Relaxed structures: amorphous Zn39Sn31Ga30 oxide

A learned potential made each cell by melting and quenching, and DFT then relaxed it at 0 K.

A cell of the glass, with its volume free (Ga12O60Sn13Zn16), relaxed in r2SCAN+rVV10:
101
Lattice="10.8262 0 0 0 10.8262 0 0 0 10.8262" pbc="T T T"
O 1.503 0.682 0.01
Ga 5.185 5.91 0.54
O 10.491 6.527 0.542
O 7.04 6.279 0.574
Zn 8.624 9.659 0.707
O 0.987 4 0.8
Sn 1.671 5.929 0.888
O 10.58 9.298 0.902
O 5.772 3.973 1.028
O 7.43 0.24 1.103
Ga 5.712 10.437 1.123
Zn 7.928 4.58 1.353
O 4.398 0.909 1.516
O 3.574 5.989 1.53
Ga 0.623 10.815 1.482
O 10.346 1.376 2.043
Ga 0.507 2.94 2.232
O 5.616 8.886 2.186
Zn 6.961 7.212 2.324
O 8.437 8.451 2.258
Zn 8.341 1.342 2.451
Sn 9.987 7.227 2.472
O 1.078 6.544 2.81
O 1.924 10.399 2.774
O 8.585 5.805 2.903
O 2.171 2.545 2.959
O 7.795 3.176 2.965
Zn 5.865 3.626 3.023
Sn 3.376 0.967 3.214
O 5.704 5.759 3.212
O 10.64 4.182 3.372
Ga 3.904 6.117 3.35
O 8.206 0.08 4.031
O 3.632 7.856 4.015
O 4.98 0.152 4.13
O 10.449 8.37 4.103
Sn 5.331 9.067 4.15
O 4.549 2.755 4.18
Ga 8.891 4.295 4.219
O 2.798 4.961 4.213
Zn 1.228 9.319 4.197
Zn 8.685 9.092 4.494
Sn 0.878 5.366 4.667
O 6.946 8.023 4.72
Ga 2.727 3.141 4.758
Zn 6.484 6.12 5.037
O 2.62 1.24 5.159
O 9.501 2.739 5.28
Ga 8.538 1.158 5.426
O 9.91 5.688 5.413
O 7.429 4.575 5.452
Zn 5.322 1.542 5.551
O 1.237 3.628 5.813
O 4.717 6.22 5.942
O 2.124 9.395 5.898
Sn 3.327 7.753 6.072
O 1.6 6.658 6.152
O 4.878 9.066 6.182
O 7.034 1.776 6.275
O 8.858 8.608 6.602
O 9.718 0.582 6.735
Zn 9.98 7.08 6.711
Sn 2.801 0.178 6.882
Ga 7.485 3.463 6.921
Zn 6.731 8.43 6.88
Sn 10.681 2.589 6.977
O 4.506 1.052 7.256
O 3.091 4.675 7.609
O 1.296 1.247 7.703
Sn 4.934 5.628 7.853
O 8.979 3.185 7.959
O 6.028 3.911 7.98
Ga 1.781 6.087 8.035
O 6.524 6.86 8.017
O 7.067 9.974 8.038
O 3.351 7.345 8.113
Sn 9.046 10.014 8.098
O 0.041 6.689 8.435
Zn 5.754 0.388 8.548
O 0.66 3.54 8.648
O 0.168 9.421 8.571
O 2.704 10.146 8.752
Ga 2.452 3.718 9.111
Ga 0.741 0.271 9.212
O 9.672 0.582 9.521
O 6.632 1.705 9.669
Zn 8.541 2.123 9.702
Sn 3.587 8.633 9.75
O 3.666 2.539 9.781
O 4.702 5.09 9.779
O 2.049 5.432 9.816
Zn 7.079 7.429 9.789
O 8.729 8.544 9.805
Sn 5.545 3.272 9.967
Sn 10.759 8.033 10.012
Zn 10.461 4.169 10.139
O 4.831 10.262 10.251
O 5.099 7.627 10.465
Zn 3.403 0.83 10.615
O 1.934 7.93 10.706
O 8.821 3.642 10.819

A cell of the glass, with its volume free (Ga12O58Sn12Zn16), relaxed in r2SCAN+rVV10:
98
Lattice="10.5787 0 0 0 10.5787 0 0 0 10.5787" pbc="T T T"
O 8.361 0.298 0.127
O 3.04 8.307 0.172
O 3.347 0.538 0.256
O 8.801 5.514 0.408
O 6.158 4.325 0.692
O 6.095 1.568 0.847
O 8.749 2.892 0.83
O 0.886 3.003 0.944
O 3.475 3.22 1.003
O 5.912 7.381 1.302
Sn 10.052 1.424 1.409
Sn 6.931 10.368 1.487
Sn 3.993 6.858 1.625
O 10.326 7.294 1.556
Zn 2.201 9.782 1.569
O 0.255 10.127 1.65
O 2.203 5.949 1.803
Sn 4.312 1.527 1.896
Zn 7 3.221 2.073
Ga 1.814 4.156 2.085
O 7.949 8.766 2.119
Zn 9.302 5.645 2.362
Ga 9.757 8.863 2.407
O 5.172 10.245 2.404
O 8.369 0.825 2.615
O 2.623 0.832 2.66
O 3.126 8.395 2.814
O 0.184 4.702 3.097
Zn 6.691 7.422 3.101
O 5.495 2.562 3.247
Zn 1.447 7.215 3.166
O 4.824 5.902 3.272
O 0.074 1.792 3.414
O 8.099 3.557 3.694
O 2.461 3.694 3.827
O 8.239 6.466 3.833
Ga 4.346 9.39 3.92
O 10.536 8.298 4.023
Zn 1.919 1.737 4.139
Sn 8.89 1.827 4.283
O 5.945 8.578 4.522
Ga 3.838 4.99 4.558
O 4.294 0.583 4.72
O 2.174 6.158 4.687
Ga 0.95 4.748 4.766
O 7.356 0.72 5.097
Zn 7.842 4.873 5.058
Ga 9.346 7.382 5.086
Sn 5.663 2.029 5.184
O 3.345 8.923 5.58
O 4.37 3.475 5.715
O 10.079 5.733 5.759
Zn 5.593 7.329 5.897
O 2.001 1.222 5.999
O 9.653 2.221 6.114
O 7.023 3.236 6.218
O 4.326 5.953 6.224
Zn 2.804 7.196 6.198
O 7.063 5.978 6.433
O 8.585 8.477 6.404
O 1.43 4.063 6.531
Sn 3.571 0.07 6.554
Sn 7.104 10.064 6.67
O 5.448 0.765 6.993
Zn 5.726 4.691 7.204
Zn 3.252 3.481 7.333
Sn 0.664 1.855 7.395
Ga 8.32 2.654 7.455
O 6.219 8.496 7.498
O 0.164 10.447 7.582
Sn 0.296 5.35 7.656
O 1.662 6.991 7.741
Ga 7.725 7.224 7.708
O 8.126 0.711 7.998
Zn 1.379 8.956 8.053
O 10.059 3.432 8.295
O 9.271 6.33 8.329
O 3.165 9.72 8.265
O 2.284 2.242 8.456
O 4.652 3.879 8.577
O 7.455 3.453 8.896
O 6.623 6.389 9.125
Sn 9.536 10.206 9.239
O 8.299 8.378 9.572
O 0.299 8.708 9.641
O 0.735 5.542 9.715
Zn 2.403 6.696 9.67
Ga 4.013 9.681 9.922
O 0.109 1.145 9.974
Ga 7.328 4.928 10.02
Zn 7.433 1.973 10.104
Sn 9.876 7.062 10.185
Ga 6.531 7.894 10.211
O 5.833 9.59 10.222
Zn 2.071 1.92 10.322
Zn 10.126 3.862 10.317
Ga 4.528 4.181 10.373
O 3.994 5.928 10.375

A cell of the glass, with its volume free (Ga12O60Sn13Zn16), relaxed in r2SCAN+rVV10:
101
Lattice="10.7028 0 0 0 10.7028 0 0 0 10.7028" pbc="T T T"
Sn 2.586 2.688 0.044
Zn 4.359 5.529 0.063
Sn 8.864 7.188 0.399
O 0.607 3.033 0.479
O 2.759 6.528 0.514
Ga 7.076 3.506 0.604
O 7.006 1.559 0.716
O 7.1 7.973 0.682
Zn 5.126 0.605 0.96
O 4.829 9.337 1.013
Ga 1.327 10.201 1.077
O 10.222 10.613 1.308
Sn 10.008 4.254 1.408
O 8.241 5.446 1.439
O 2.399 0.984 1.467
Zn 8.798 1.087 1.735
O 3.444 3.471 1.718
O 5.232 6.321 1.887
Ga 1.711 6.881 1.898
O 1.45 8.681 2.074
O 9.485 7.709 2.22
O 6.47 3.804 2.398
O 0.368 5.607 2.401
Ga 5.138 8.226 2.482
O 9.289 2.828 2.575
O 4.955 1.293 2.79
Zn 4.158 4.959 2.793
Zn 10.087 9.434 2.876
Sn 6.99 5.917 2.99
Sn 3.091 1.998 3.125
O 7.708 0.711 3.346
Ga 6.525 2.138 3.332
O 2.634 6.111 3.417
O 1.398 3.009 3.636
O 6.614 7.91 3.584
Ga 10.09 6.608 3.713
O 3.88 8.657 3.846
Zn 10.376 2.061 3.997
O 0.302 0.245 4.062
O 8.522 5.804 4.283
O 3.871 3.745 4.449
O 0.552 7.874 4.438
O 5.763 5.669 4.63
Ga 2.431 7.631 4.574
O 9.059 9.144 4.702
O 3.207 0.974 4.882
Sn 1.964 4.532 4.854
Ga 7.713 10.352 4.85
O 6.659 2.648 5.127
O 0.231 5.41 5.158
Zn 6.238 7.519 5.497
Sn 3.978 9.892 5.53
O 5.96 10.217 5.531
Sn 0.186 9.668 5.575
O 9.544 2.84 5.665
Sn 5.451 4.122 5.809
Zn 9.153 4.824 5.857
O 2.177 9.07 5.859
O 2.617 6.252 5.955
O 1.891 3.187 6.444
O 8.196 0.362 6.534
Ga 3.216 1.905 6.52
O 4.662 8.252 6.587
Sn 7.97 2.321 6.825
Zn 0.697 6.613 6.843
Zn 0.318 2.235 6.957
O 4.668 2.822 7.091
O 7.27 4.301 7.065
O 0.456 0.284 7.158
O 7.137 7.19 7.173
O 10.456 8.472 7.186
O 3.777 0.281 7.341
O 4.834 5.393 7.331
Zn 6.251 10.595 7.439
O 9.799 5.718 7.525
Sn 3.636 6.96 7.63
Zn 8.864 7.504 7.841
O 9.757 3.039 8.265
O 6.819 1.746 8.362
Sn 6.469 5.742 8.435
O 1.869 6.989 8.429
Sn 10.66 9.781 8.782
Zn 2.895 0.27 9.038
Zn 5.184 2.711 8.951
Ga 9.432 4.744 9.071
O 1.538 1.78 9.193
O 6.324 9.903 9.203
O 5.019 7.041 9.358
O 9.48 0.551 9.492
O 8.08 6.007 9.513
O 9.49 8.357 9.589
O 3.066 4.32 9.699
Zn 7.57 0.583 9.787
Ga 10.427 2.108 9.783
Zn 1.649 5.71 9.865
O 1.607 9.805 9.925
O 5.922 4.296 10
O 4.173 1.485 10.119
Ga 5.793 8.548 10.286
O 10.46 5.612 10.453
O 8.816 3.44 10.553

A cell of the glass, with its volume free (Ga12O57Sn12Zn15), relaxed in r2SCAN+rVV10:
96
Lattice="10.4436 0 0 0 10.4436 0 0 0 10.4436" pbc="T T T"
Sn 2.803 4.551 0.013
Ga 1.16 9.434 0.113
Zn 3.152 1.165 0.215
O 2.624 8.3 0.173
O 9.251 4.789 0.303
O 4.645 0 0.524
O 6.583 1.911 0.472
O 5.297 7.765 0.477
O 9.481 1.871 0.642
O 7.621 9.956 0.694
Ga 5.877 3.543 0.837
O 8.083 7.058 0.799
O 1.27 3.767 1.149
O 4.085 3.456 1.315
Zn 8.939 8.752 1.42
O 2.713 5.898 1.552
Sn 3.797 7.617 1.827
O 0.288 9.543 1.751
Sn 6.191 0.386 1.867
O 2.268 1.192 1.94
Sn 8.342 5.458 2.002
O 6.663 4.333 2.308
O 10.147 6.562 2.523
Zn 9.29 2.181 2.553
Sn 1.079 5.071 2.725
O 3.127 9.045 2.997
O 7.716 1.17 3.099
Sn 3.38 2.405 3.053
O 9.551 4.09 3.054
O 5.113 1.47 3.208
O 5.805 9.353 3.153
Sn 1.492 10.167 3.227
O 5.085 6.793 3.302
O 8.516 8.669 3.566
O 0.026 1.128 3.831
O 7.535 6.218 3.81
O 1.752 3.472 3.924
Ga 6.695 7.942 3.871
Sn 5.787 5.036 4.101
O 2.045 6.093 4.129
Zn 8.895 0.002 4.22
O 4.169 3.893 4.15
Ga 9.878 7.504 4.167
Zn 4.42 9.944 4.513
O 2.621 0.981 4.554
Zn 6.602 1.915 4.634
O 0.715 8.772 4.579
Zn 8.833 4.494 4.927
Ga 1.094 2.086 5.089
O 7.032 3.774 5.064
Ga 2.815 4.769 5.252
O 9.558 6.25 5.524
Zn 2.032 7.575 5.519
O 3.745 8.498 5.657
O 5.734 0.558 5.848
O 8.316 1.036 5.821
O 6.648 8.188 5.786
O 10.343 3.504 5.9
O 4.582 5.491 6.039
O 0.67 1.165 6.73
O 2.783 3.291 6.713
O 1.907 5.763 6.652
Zn 8.103 6.974 6.714
Zn 5.05 7.313 6.733
Sn 7.227 9.989 6.839
O 8.881 8.895 6.929
Sn 9.338 2.173 7.17
Zn 3.123 9.43 7.211
Sn 0.271 5.044 7.491
Zn 5.244 1.407 7.632
O 8.592 4.015 7.648
Ga 4.133 4.338 7.55
O 1.546 8.317 7.556
O 3.534 0.671 7.84
O 5.637 3.267 7.755
O 6.694 6.331 7.943
Ga 10.251 8.401 7.999
Sn 1.989 1.841 8.108
O 9.592 6.576 8.123
Ga 6.938 4.491 8.262
O 4.236 8.16 8.326
O 8.414 0.98 8.425
O 6.152 10.151 8.516
O 0.344 3.12 8.608
Zn 2.616 7.112 8.895
O 3.902 5.435 9.026
O 1.235 5.587 9.402
O 3.071 2.801 9.482
O 1.494 0.552 9.649
Ga 4.985 9.171 9.669
O 10.136 8.531 9.844
Zn 6.546 6.657 9.986
O 6.53 4.702 10.054
Zn 9.879 6.534 10.108
Ga 8.086 1.027 10.202
Ga 10.309 3.343 10.437

A cell of the glass, with its volume free (Ga12O60Sn13Zn16), relaxed in r2SCAN+rVV10:
101
Lattice="10.7308 0 0 0 10.7308 0 0 0 10.7308" pbc="T T T"
Sn 2.602 7.172 0.031
Sn 0.405 4.257 0.1
O 6.692 7.262 0.082
Ga 9.195 1.275 0.61
O 3.899 5.358 0.586
O 4.93 2.562 0.735
Sn 6.827 3.12 0.911
O 9.653 3.151 0.884
O 3.989 8.422 0.871
O 2.456 0.662 1.057
Zn 4.476 0.699 1.277
O 1.929 3.722 1.47
O 0.098 8.874 1.506
O 10.317 5.523 1.553
O 1.993 6.74 1.87
O 7.794 1.685 1.967
O 7.433 4.728 2.116
O 10.202 0.634 2.214
Zn 7.228 6.906 2.227
Ga 0.203 7.092 2.332
Sn 3.093 5.054 2.484
Sn 1.353 10.495 2.492
Ga 9.227 4.432 2.589
Zn 4.25 8.132 2.852
O 6.18 8.414 2.93
O 5.104 0.495 3.036
O 9.03 7.355 3.028
Zn 9.392 9.254 2.98
Zn 1.307 2.886 3.067
O 2.733 9.268 3.264
O 4.328 3.718 3.493
O 4.285 6.293 3.506
O 10.139 3.049 3.594
Sn 8.978 1.409 3.689
O 2.034 1.28 3.82
Ga 6.315 10.039 3.758
O 1.692 4.637 3.984
O 8.172 10.327 3.967
Zn 4.383 1.877 4.112
O 0.663 7.22 4.193
O 0.255 9.759 4.164
O 9.225 5.107 4.511
O 7.547 2.294 4.762
Ga 4.818 4.991 4.782
Ga 1.787 8.794 4.794
Ga 9.697 6.861 4.917
Zn 0.229 4.018 5.345
O 6.534 5.349 5.306
Zn 1.935 6.027 5.331
Ga 1.289 1.13 5.547
O 10.114 1.057 5.51
Zn 7.913 4.048 5.457
O 5.962 10.559 5.499
O 2.982 7.674 5.601
O 4.851 2.481 5.92
O 9.025 8.204 5.968
O 1.892 10.208 6.174
O 1.494 2.788 6.275
O 3.578 5.172 6.271
O 5.604 7.721 6.35
Sn 6.624 1.518 6.391
O 0.136 5.745 6.412
Sn 9.577 10.037 6.368
Ga 6.802 6.422 6.793
Zn 3.254 3.24 6.94
Zn 5.691 9.513 7.042
O 7.431 3.246 7.278
Sn 3.92 6.998 7.297
O 8.193 0.291 7.377
O 1.758 7.415 7.831
O 8.276 6.365 7.885
O 5.566 5.731 8.034
O 5.905 0.705 8.078
O 4.05 9.112 8.117
Sn 2.03 9.471 8.074
O 10.678 9.674 8.063
Zn 5.812 3.834 8.227
Sn 0.012 6.292 8.331
O 4.146 3.066 8.686
O 2.55 0.566 8.779
O 6.826 8.921 8.767
Zn 8.432 3.524 8.969
Zn 4.373 1.137 9.071
O 9.998 4.569 9.131
Ga 7.37 0.164 9.22
Ga 7.883 7.434 9.349
O 4.086 7.048 9.4
O 9.717 7.54 9.684
O 1.657 3.05 9.788
O 1.309 5.871 9.928
O 7.87 1.878 10.014
O 6.813 4.307 10.022
Sn 5.213 8.739 10.068
O 1.628 8.885 10.053
Ga 1.659 1.285 10.206
Zn 5.497 5.733 10.193
Sn 10.372 9.388 10.212
O 10.696 0.658 10.309
Zn 3.479 3.583 10.497
O 5.441 10.676 10.453
O 8.515 10.117 10.589

A cell of the glass, with its volume free (Ga12O57Sn12Zn15), relaxed in r2SCAN+rVV10:
96
Lattice="10.5573 0 0 0 10.5573 0 0 0 10.5573" pbc="T T T"
O 1.066 0.624 0.205
O 10.176 8.598 0.187
Ga 8.79 7.438 0.401
O 3.432 6.292 0.614
O 2.311 2.999 0.768
O 2.467 8.826 0.883
Ga 2.766 0.05 0.965
Sn 5.841 1.772 0.953
O 6.121 5.961 1.018
Sn 10 10.471 1.062
O 7.428 3.097 1.151
Sn 3.653 4.379 1.22
O 0.73 5.195 1.242
O 5.386 8.313 1.612
O 4.496 0.465 1.685
Ga 3.594 7.79 1.785
O 9.842 1.718 2.071
O 8.459 7.22 2.178
Zn 1.117 2.421 2.315
O 7.014 0.88 2.409
O 4.752 3.074 2.402
O 1.989 0.646 2.693
Zn 6.552 7.018 2.677
Ga 10.534 5.015 2.839
Zn 5.959 9.883 2.805
O 9.994 9.588 2.864
Sn 8.208 2.403 3.068
O 8.784 4.46 3.231
O 3.267 5.027 3.158
Zn 3.688 1.21 3.383
Ga 9.677 7.87 3.421
O 0.574 6.676 3.511
O 3.334 7.722 3.645
O 0.848 3.687 3.749
O 5.962 5.695 3.961
Zn 0.81 10.387 4.026
Ga 2.3 6.243 4.231
O 6.452 8.446 4.175
Sn 4.752 4.009 4.274
O 4.626 10.307 4.416
O 6.696 3.282 4.523
Ga 4.646 8.476 4.721
Sn 7.723 5.205 4.8
O 8.877 1.84 4.877
O 8.835 7.076 4.913
O 3.763 2.316 4.954
Zn 10.415 3.082 5.32
O 0.856 1.182 5.415
O 0.1 9.174 5.5
Zn 5.038 0.954 5.821
O 3.974 4.921 5.872
Zn 7.41 8.137 5.883
O 1.694 6.334 5.956
Zn 0.027 7.305 6.11
Zn 2.338 2.091 6.342
Zn 7.609 2.435 6.343
O 8.729 4.26 6.3
O 4.499 7.839 6.399
O 6.974 6.219 6.474
O 1.086 3.566 6.747
Sn 10.261 0.191 6.766
Zn 5.148 6.031 7.04
O 5.854 2.081 7.079
Sn 2.379 4.922 7.287
O 6.747 9.304 7.349
O 4.102 0.046 7.446
O 8.653 1.213 7.591
Ga 4.951 8.983 7.739
O 9.75 6.733 7.755
Sn 8.25 5.507 7.94
O 1.191 0.816 8.009
O 9.461 9.394 8.031
O 3.183 2.825 8.151
O 3.838 5.736 8.377
Ga 4.728 1.628 8.526
O 1.936 8.269 8.539
Zn 2.509 10.026 8.568
O 7.773 3.718 8.835
Zn 0.084 8.102 8.886
Sn 7.767 10.17 8.866
O 6.554 6.073 9.028
O 1.445 5.658 9.051
Zn 8.992 2.283 9.271
Ga 2.915 6.975 9.431
O 4.551 8.204 9.362
Sn 1.764 2.139 9.506
O 6.139 0.874 9.64
O 0.067 3.2 9.564
O 3.362 0.827 9.82
Ga 0.157 4.96 10.141
O 7.451 8.51 10.147
O 8.948 5.721 10.169
O 8.69 0.643 10.315
O 5.061 3.446 10.397
Sn 6.846 4.551 10.415
Ga 5.9 7.473 10.385
